Relaxed structures: Fm-3m Pt(111) on P212121 ZnO2H2(010)

6 cells of Pt(111) on 1 of ZnO2H2(010), with [1-21] along [100]; the film is strained by +1.1% and −1.1% in the plane and +0.2% along its normal. The learned potential PET-MAD placed the film on the substrate, for up to three pairs of terminations. DFT then relaxed up to 6 Å on each side of the interface, with the rest of the substrate held and the rest of the film rigid, and the same atoms of each slab alone.

The interface (H32O32Pt36Zn16), relaxed in r2SCAN+rVV10:
116
Lattice="4.7653 0 0 0 8.4403 0 0 0 46.08" pbc="T T F"
H 4.586 7.042 6.832
O 0.557 7.771 6.789
H 0.726 3.184 7.118
O 3.407 6.152 7.099
Zn 4.525 0.864 7.382
O 0.715 2.485 7.781
H 3.699 5.561 7.811
Zn 2.076 7.241 7.846
H 2.211 1.429 7.994
O 2.829 0.707 8.213
O 4.259 4.916 9.466
H 0.2 5.606 9.526
Zn 0.348 3.214 9.597
H 3.507 1.29 9.726
O 1.583 6.587 9.663
H 1.224 7.209 10.33
O 3.945 1.865 10.393
H 2.595 2.888 10.643
Zn 2.729 5.316 10.597
O 1.87 3.548 10.756
O 0.543 7.751 11.928
Zn 4.421 1.046 12.084
H 4.586 7.078 12.051
H 1.215 2.943 12.227
O 3.245 6.095 12.295
O 0.863 2.345 12.938
H 3.598 5.497 13.006
Zn 2.039 7.394 13.149
H 2.203 1.362 13.182
O 2.926 0.689 13.305
O 4.222 4.909 14.457
Zn 0.344 3.174 14.613
H 0.179 5.582 14.58
H 3.55 1.277 14.756
O 1.52 6.565 14.824
O 3.903 1.875 15.467
H 1.167 7.163 15.535
H 2.562 2.858 15.711
Zn 2.727 5.266 15.678
O 1.839 3.531 15.834
O 0.543 7.751 16.986
Zn 4.421 1.046 17.142
H 4.586 7.078 17.109
H 1.215 2.943 17.285
O 3.245 6.095 17.353
O 0.863 2.345 17.996
H 3.598 5.497 18.064
H 2.203 1.362 18.24
Zn 2.039 7.394 18.207
O 2.926 0.689 18.363
O 4.222 4.909 19.516
H 0.179 5.582 19.638
Zn 0.344 3.174 19.671
H 3.55 1.277 19.814
O 1.52 6.565 19.882
O 3.903 1.875 20.525
H 1.167 7.163 20.593
Zn 2.727 5.266 20.736
H 2.562 2.858 20.769
O 1.841 3.532 20.892
O 0.552 7.785 22.046
Zn 4.409 1.065 22.211
H 4.604 7.109 22.167
H 1.194 2.951 22.387
O 3.247 6.12 22.391
O 0.828 2.36 23.089
H 3.581 5.532 23.113
Zn 2.061 7.428 23.235
H 2.245 1.367 23.388
O 2.96 0.694 23.474
O 4.185 4.947 24.576
Zn 0.259 3.197 24.731
H 0.173 5.578 24.702
O 1.548 6.58 24.91
H 3.621 1.158 25.199
H 1.239 7.211 25.584
O 3.897 1.94 25.719
H 2.578 2.861 25.668
O 1.849 3.526 25.821
Zn 2.827 5.43 25.918
Pt 3.95 1.693 27.813
Pt 1.561 0.308 27.907
Pt 1.563 3.19 27.914
Pt 3.937 7.363 27.883
Pt 3.973 4.62 28.057
Pt 1.539 6.026 28.059
Pt 2.415 1.837 30.129
Pt 0.005 0.438 30.158
Pt 0.042 3.214 30.191
Pt 2.393 4.644 30.3
Pt 4.761 6.073 30.317
Pt 2.39 7.484 30.268
Pt 3.228 0.487 32.447
Pt 0.872 1.867 32.449
Pt 3.241 3.251 32.468
Pt 0.815 4.663 32.505
Pt 3.173 6.1 32.515
Pt 0.802 7.523 32.494
Pt 1.637 0.471 34.724
Pt 4.02 1.878 34.724
Pt 1.637 3.284 34.724
Pt 4.02 4.691 34.724
Pt 1.637 6.098 34.724
Pt 4.02 7.505 34.724
Pt 0.041 0.471 36.975
Pt 2.424 1.877 36.975
Pt 0.041 3.284 36.975
Pt 2.424 4.691 36.975
Pt 0.041 6.098 36.975
Pt 2.424 7.504 36.975
Pt 3.214 0.474 39.266
Pt 0.831 1.881 39.266
Pt 3.214 3.287 39.266
Pt 0.831 4.694 39.266
Pt 3.214 6.101 39.266
Pt 0.831 7.507 39.266

The strained slab of Fm-3m Pt(111) alone (Pt36), relaxed in r2SCAN+rVV10:
36
Lattice="4.7653 0 0 0 8.4403 0 0 0 25.6" pbc="T T F"
Pt 1.612 0.482 7.172
Pt 3.995 1.889 7.171
Pt 1.612 3.297 7.171
Pt 3.994 4.703 7.171
Pt 1.613 6.108 7.171
Pt 3.995 7.517 7.172
Pt 2.395 1.88 9.449
Pt 0.012 0.473 9.45
Pt 0.012 3.287 9.45
Pt 2.395 4.693 9.451
Pt 0.012 6.1 9.45
Pt 2.394 7.507 9.45
Pt 3.182 0.467 11.685
Pt 0.8 1.874 11.685
Pt 3.182 3.28 11.686
Pt 0.798 4.687 11.686
Pt 3.181 6.094 11.686
Pt 0.799 7.501 11.686
Pt 1.598 0.464 13.925
Pt 3.981 1.871 13.925
Pt 1.598 3.278 13.925
Pt 3.981 4.684 13.925
Pt 1.598 6.091 13.925
Pt 3.981 7.498 13.925
Pt 0.003 0.464 16.176
Pt 2.385 1.871 16.176
Pt 0.003 3.277 16.176
Pt 2.385 4.684 16.176
Pt 0.003 6.091 16.176
Pt 2.385 7.498 16.176
Pt 3.175 0.467 18.467
Pt 0.793 1.874 18.467
Pt 3.175 3.28 18.467
Pt 0.793 4.687 18.467
Pt 3.175 6.094 18.467
Pt 0.793 7.501 18.467
